Relaxed surfaces of SbSc3Bi2O12 (P-1)

Miller indices refer to the conventional cell with roughly a = 4.8 Å, b = 5.8 Å, c = 8.1 Å, alpha = 77.8°, beta = 91.3°, gamma = 89.4°. A slab's termination, or an adsorbate's site, needn't be the most stable one. Unless it was free, the lattice is the bulk crystal's, which may come from another functional.

A (11-1) slab (8 Bi, 48 O, 4 Sb and 12 Sc atoms), relaxed in r2SCAN+rVV10:
72
Lattice="7.4608 0 0 -1.6142 9.2106 0 0 0 27.4728" pbc="T T F"
O 2.13 4.807 7.477
O 0.878 2.102 7.815
O 0.915 7.383 7.973
O 5.553 8.381 8.129
O -0.528 4.585 8.601
O 4.577 5.789 8.55
Bi 2.638 6.534 8.58
Sc -0.899 6.707 8.621
O 5.46 1.788 8.816
Sb 1.288 3.716 8.867
Sc 5.058 3.816 9.029
Bi -0.148 0.885 9.139
O 3.136 2.934 9.216
Sc 3.624 0.948 9.397
O 3.006 8.3 9.646
O 1.787 0.162 9.907
O 1.799 5.313 10.069
O 0.44 2.659 10.37
O -0.958 6.746 10.674
O 6.868 0.079 11.125
O 5.195 4.044 11.051
O 4.097 1.109 11.352
Sc 3.441 8.442 11.719
O 3.914 6.429 11.843
Bi -0.307 8.547 11.765
O 1.507 7.647 12.012
Sc 1.941 5.648 12.128
O 2.427 3.645 12.24
Sb 5.708 5.66 12.168
Sc 0.527 2.796 12.448
O 0.016 4.841 12.443
Bi 4.227 2.796 12.513
O 1.52 1.006 12.909
O 6.136 2.049 13.091
O -1.272 7.296 13.219
O 4.881 4.541 13.619
O 3.44 8.634 13.854
O 2.132 5.879 14.254
O 3.799 1.915 14.382
O 0.954 2.958 14.564
Sc 1.947 1.168 15.025
Bi 5.708 1.168 14.96
O 0.844 8.334 15.03
O 0.047 0.32 15.233
Sc -1.081 7.527 15.345
Sb 2.612 7.515 15.305
O -0.647 5.528 15.461
O 4.406 6.746 15.63
Bi 1.167 4.628 15.708
Sc 4.879 4.733 15.754
O 5.837 2.856 16.121
O 3.067 3.885 16.348
O 3.126 9.131 16.422
O 1.817 6.429 16.799
O 2.034 1.306 17.103
O -0.939 7.862 17.404
O 0.687 3.803 17.566
O 5.315 4.875 17.826
Sc 6.311 3.017 18.075
O 6.799 1.03 18.257
Bi 2.622 3.08 18.333
Sc 4.877 0.149 18.444
Sb 1.186 0.248 18.605
O 4.474 2.177 18.657
Sc 1.758 6.468 18.852
Bi 5.683 6.641 18.892
O 3.743 7.386 18.923
O 1.388 8.59 18.872
O 2.768 4.794 19.344
O -0.055 5.792 19.5
O 1.596 1.862 19.658
O -1.27 8.368 19.995

A (1-11) slab (8 Bi, 48 O, 4 Sb and 12 Sc atoms), relaxed in r2SCAN+rVV10:
72
Lattice="7.5623 0 0 -1.9636 9.3634 0 0 0 27.1661" pbc="T T F"
O 4.338 5.647 7.535
O 4.973 4.419 7.678
O 0.754 2.933 8.025
O 4.84 9.328 8.084
O -0.866 6.633 8.538
O 1.411 5.581 8.611
Bi -0.49 4.384 8.68
O 0.335 9.205 8.662
Bi 4.72 0.914 8.871
Sc 4.803 7.509 8.87
O 2.726 7.918 8.949
Sc 0.583 1.063 9.074
Sc 3.203 4.687 9.051
Sb 0.856 7.424 9.118
O 3.325 2.765 9.5
O 6.315 2.115 9.714
O 4.501 5.755 10.128
O 5.649 8.666 10.36
O -0.303 4.421 10.68
O 1.068 1.858 11.026
O 0.861 7.214 11.009
O 4.055 0.677 11.053
Bi 2.961 2.445 11.537
O 2.497 4.675 11.491
Sc 6.746 2.607 11.659
O 4.842 3.534 11.932
Sb 4.293 5.469 12.057
O 3.721 7.399 12.14
Sc 0.536 5.487 12.173
O 6.102 6.284 12.409
Sc 1.921 8.414 12.39
Bi 5.684 8.385 12.357
O 6.502 0.79 12.713
O -0.037 9.073 12.947
O 0.126 3.758 13.188
O 2.798 2.329 13.573
O 1.384 6.685 13.594
O 4.055 5.257 13.978
O 2.254 9.305 14.219
O 5.242 8.224 14.453
Sc 2.261 0.601 14.776
Bi 6.06 0.629 14.809
O 5.642 2.73 14.757
O 0.461 1.616 15.026
Sc 3.645 3.528 14.993
Sb -0.111 3.545 15.109
O -0.66 5.48 15.234
Sc 4.998 6.407 15.507
Bi 1.221 6.57 15.629
O 1.684 4.34 15.675
O 3.114 7.157 16.14
O 0.126 8.338 16.113
O 3.32 1.801 16.157
O 4.485 4.593 16.486
O 6.094 0.348 16.807
O -0.319 3.259 17.038
O 5.429 6.9 17.452
O 0.857 6.25 17.666
Sb 3.326 1.59 18.048
Sc 0.979 4.328 18.115
Sc 3.599 7.951 18.092
O 1.455 1.096 18.217
Sc 6.941 1.506 18.296
Bi -0.539 8.1 18.295
Bi 4.672 4.63 18.486
O 1.883 9.173 18.504
O 5.047 2.381 18.628
O 2.771 3.434 18.555
O 3.428 6.081 19.141
O 4.94 9.049 19.082
O -0.791 4.596 19.488
O -0.156 3.368 19.632

A (110) slab (6 Bi, 36 O, 3 Sb and 9 Sc atoms), relaxed in r2SCAN+rVV10:
54
Lattice="7.4608 0 0 1.4605 8.002 0 0 0 25.6093" pbc="T T F"
O 2.308 7.793 7.476
O 6.049 4.548 7.998
O 2.004 2.549 8.21
O 6.915 7.162 8.184
O 3.118 5.199 8.41
Sc 5.051 6.099 8.425
Bi 1.286 6.281 8.439
O 3.115 0.117 9.007
Sb 1.294 0.946 9.071
O 6.913 1.702 9.122
Sc 5.015 0.884 9.266
O 4.538 2.774 9.739
Sc 6.422 3.674 9.679
O 8.279 4.713 9.709
Bi 2.699 3.632 9.855
O 1.948 7.355 10.085
O 5.486 5.527 10.323
O 1.762 1.936 10.774
O 5.218 0.236 11.163
O 2.928 4.728 11.583
O 6.5 2.896 11.874
Sc 2.001 6.581 12.064
Bi 5.687 6.552 12.067
O 3.88 7.446 12.101
O 7.613 5.642 12.251
O 7.482 0.458 12.788
Sc 1.967 1.3 12.805
Sb 5.698 1.3 12.805
O 3.913 2.142 12.821
O 5.243 4.961 13.358
O 1.515 3.156 13.509
Sc 3.394 4.022 13.545
Bi 7.169 4.051 13.542
O 6.356 7.707 13.735
O 2.467 5.875 14.026
O 6.178 2.365 14.446
O 2.172 0.665 14.835
O 7.37 5.076 15.287
O 3.447 3.248 15.524
Bi 2.696 6.971 15.755
O 4.577 5.89 15.901
Sc 6.434 6.929 15.93
O 8.318 7.829 15.871
Sc 6.38 1.717 16.344
O 4.482 0.899 16.488
Sb 2.64 1.655 16.538
O 0.819 2.484 16.602
Bi 4.109 4.322 17.171
Sc 7.805 4.504 17.185
O 2.277 5.404 17.2
O 1.93 0.052 17.399
O 5.941 3.441 17.425
O 6.807 6.054 17.612
O 3.087 2.809 18.134

A (001) slab (4 Bi, 24 O, 2 Sb and 6 Sc atoms), relaxed in r2SCAN+rVV10:
36
Lattice="4.8292 0 0 0.0789 5.7532 0 0 0 30.0715" pbc="T T F"
O 3.273 1.185 7.553
O 3.852 3.987 7.573
Sc 2.483 2.787 8.456
Bi 4.577 5.626 8.457
O 1.403 4.538 9.109
O 0.773 1.617 9.301
O 3.634 0.158 10.345
O 3.296 2.97 10.28
Sc 2.194 4.63 11.04
Sb 4.637 1.734 11.067
O 1.094 0.492 11.894
O 0.796 3.278 11.877
O 3.59 1.884 12.778
O 3.202 4.8 12.842
Sc 2.132 0.672 13.694
Bi 4.556 3.584 13.718
O 1.007 4.903 14.601
O 0.849 2.025 14.665
O 3.345 3.133 15.406
O 3.188 0.255 15.47
Bi 4.467 1.573 16.354
Sc 2.062 4.486 16.377
O 0.992 0.358 17.23
O 0.604 3.273 17.294
O 3.398 1.88 18.195
O 3.1 4.666 18.178
Sc 2 0.527 19.031
Sb 4.387 3.424 19.005
O 0.56 5 19.726
O 0.898 2.188 19.791
O 3.421 3.54 20.77
O 2.791 0.62 20.963
Sc 1.711 2.37 21.616
Bi 4.526 5.285 21.615
O 0.342 1.17 22.498
O 0.921 3.973 22.518

A (11-1) slab (12 Bi, 72 O, 6 Sb and 18 Sc atoms), relaxed in r2SCAN+rVV10 with the first 36 atoms held:
108
Lattice="7.4608 0 0 -1.6142 9.2106 0 0 0 33.8993" pbc="T T F"
O 3.439 8.637 13.876
O 2.136 5.9 14.249
O 3.788 1.936 14.374
O 0.968 2.969 14.57
Sc 1.946 1.146 14.986
Bi 5.698 1.187 14.996
O 0.831 8.329 15.051
O 0.046 0.311 15.249
Sc -1.107 7.529 15.343
Sb 2.623 7.529 15.343
O -0.647 5.536 15.438
O 4.415 6.728 15.635
Bi 1.162 4.659 15.69
Sc 4.915 4.7 15.7
O 5.892 2.878 16.116
O 3.073 3.91 16.312
O 3.11 9.157 16.437
O 1.807 6.42 16.81
O 1.978 1.309 17.09
O -0.938 7.782 17.462
O 0.713 3.818 17.587
O 5.354 4.851 17.783
Sc 6.332 3.028 18.199
Bi 2.623 3.069 18.209
O 6.831 1 18.264
O 4.433 2.193 18.462
Sb 1.163 0.2 18.556
Sc 4.893 0.2 18.556
O 3.739 7.418 18.651
O 1.34 8.611 18.848
Bi 5.549 6.541 18.903
Sc 1.84 6.583 18.914
O 2.817 4.76 19.33
O -0.002 5.792 19.525
O 1.649 1.829 19.65
O -1.267 8.302 20.023
O 2.128 4.811 7.481
O 0.874 2.104 7.817
O 0.917 7.388 7.974
O 5.552 8.383 8.128
O 4.577 5.79 8.547
O -0.528 4.585 8.601
Bi 2.638 6.537 8.586
Sc -0.899 6.708 8.611
O 5.458 1.787 8.814
Sb 1.287 3.717 8.87
Sc 5.056 3.816 9.021
Bi -0.151 0.886 9.141
O 3.135 2.931 9.214
Sc 3.625 0.942 9.394
O 3.006 8.3 9.654
O 1.786 0.166 9.906
O 1.799 5.313 10.071
O 0.438 2.659 10.374
O -0.954 6.748 10.666
O 5.197 4.044 11.043
O 6.867 0.077 11.126
O 4.095 1.104 11.35
Sc 3.442 8.447 11.741
O 3.917 6.433 11.837
Bi -0.308 8.545 11.758
O 1.506 7.651 12.013
Sc 1.949 5.65 12.132
O 2.429 3.645 12.237
Sb 5.71 5.663 12.154
O 0.017 4.845 12.442
Sc 0.522 2.803 12.453
Bi 4.23 2.792 12.505
O 1.515 1.005 12.905
O 6.135 2.046 13.101
O -1.275 7.297 13.216
O 4.883 4.545 13.599
O 6.364 3.184 20.3
O 5.06 0.432 20.684
O 5.112 5.683 20.798
O 2.271 6.724 20.994
Bi -0.445 4.937 21.394
Sc 3.263 4.926 21.447
O 3.768 2.883 21.458
Sb 5.536 2.065 21.745
O 1.356 4.084 21.662
Sc 1.837 2.078 21.768
O 2.28 0.078 21.886
O -0.131 1.296 22.062
Bi 2.479 8.394 22.141
Sc -1.271 8.492 22.158
O -0.31 6.625 22.55
O 4.379 7.651 22.774
O 6.05 3.685 22.857
O 4.74 0.981 23.233
O 3.348 5.069 23.526
O 1.986 2.415 23.828
O 2 7.563 23.993
O -0.834 8.64 24.245
Sc 0.161 6.786 24.505
O 0.651 4.797 24.685
Bi 3.937 6.842 24.758
Sc 6.191 3.912 24.878
Sb 2.498 4.012 25.029
O 5.788 5.941 25.085
Sc 4.685 1.021 25.288
Bi 1.148 1.192 25.313
O 4.314 3.143 25.298
O 6.669 1.939 25.353
O 4.08 8.556 25.771
O 2.869 0.341 25.925
O 2.912 5.624 26.083
O 1.658 2.918 26.418

A (1-11) slab (12 Bi, 72 O, 6 Sb and 18 Sc atoms), relaxed in r2SCAN+rVV10 with the first 36 atoms held:
108
Lattice="7.5623 0 0 -1.9636 9.3634 0 0 0 33.4028" pbc="T T F"
O 2.826 2.361 13.687
O 4.144 5.243 13.987
O 2.261 9.302 14.214
O 5.204 8.219 14.455
Bi 6.052 0.631 14.792
Sc 2.304 0.665 14.794
O 5.614 2.721 14.838
O 0.43 1.605 15.03
Sb -0.123 3.536 15.142
Sc 3.658 3.536 15.142
O -0.676 5.467 15.254
O 1.702 4.351 15.446
Bi 1.264 6.441 15.492
Sc 5.011 6.407 15.49
O 0.148 8.216 15.829
O 3.091 7.133 16.07
O 3.171 1.829 16.297
O 4.49 4.711 16.598
O 5.96 0.418 16.805
O -0.284 3.3 17.106
O 5.396 7.36 17.333
O 0.776 6.277 17.574
Bi -0.34 8.052 17.911
Sc 3.475 8.086 17.913
O 1.186 0.778 17.956
O 1.6 9.026 18.149
Sb 3.011 1.593 18.261
Sc 6.792 1.593 18.261
O 2.458 3.524 18.373
O 4.836 2.408 18.565
Sc 0.583 4.464 18.609
Bi 4.398 4.499 18.611
O 3.282 6.274 18.947
O 6.225 5.191 19.188
O 4.342 9.25 19.416
O 0.061 2.769 19.716
O 4.332 5.623 7.539
O 4.97 4.398 7.679
O 0.786 2.924 8.034
O 4.862 9.315 8.082
O -0.862 6.627 8.521
O 1.42 5.571 8.608
Bi -0.477 4.375 8.653
O 0.347 9.205 8.665
Bi 4.703 0.926 8.898
Sc 4.804 7.506 8.872
O 2.731 7.917 8.949
Sc 0.587 1.049 9.082
Sc 3.205 4.66 9.064
Sb 0.861 7.417 9.103
O 3.331 2.748 9.544
O 6.329 2.098 9.712
O 4.497 5.742 10.134
O 5.656 8.665 10.362
O -0.314 4.407 10.653
O 0.859 7.208 10.992
O 4.061 0.683 11.077
O 1.08 1.861 11.059
O 2.504 4.657 11.519
Bi 2.964 2.444 11.607
Sc 6.742 2.599 11.657
O 4.845 3.522 11.939
Sc 0.526 5.452 12.133
Sb 4.307 5.466 12.066
O 3.736 7.396 12.142
O 6.12 6.29 12.399
Sc 1.92 8.403 12.372
Bi 5.702 8.39 12.361
O 6.501 0.792 12.707
O -0.027 9.102 12.946
O 0.056 3.757 13.199
O 1.414 6.663 13.498
O -0.49 7.83 19.905
O 2.832 1.372 20.204
O 0.951 5.39 20.456
O 3.949 4.337 20.696
Sc -0.996 6.09 21.031
Bi 2.784 6.103 21.041
O 2.366 8.203 21.004
O 4.75 7.096 21.261
Sc 0.398 9.041 21.27
Sb 4.179 9.027 21.337
O 5.605 1.607 21.464
Sc 3.708 2.53 21.746
Bi -0.077 2.685 21.796
O 0.384 0.473 21.884
O 1.808 3.268 22.343
O 6.389 4.446 22.326
O 0.065 7.285 22.411
O 3.201 0.723 22.75
O 2.831 5.828 23.041
O 3.99 8.751 23.268
O 4.121 3.031 23.691
O -0.443 2.381 23.859
Sc 7.244 0.47 24.339
Sc 2.3 4.08 24.321
Sb 0.063 7.076 24.3
Bi 5.747 4.203 24.505
O 5.756 6.575 24.454
Sc 3.682 6.987 24.531
O 0.577 5.288 24.738
Bi 3.364 0.755 24.75
O -0.496 8.921 24.795
O 1.786 7.866 24.881
O 3.624 5.178 25.321
O 2.102 2.206 25.369
O 5.48 0.731 25.723
O 4.154 8.87 25.864
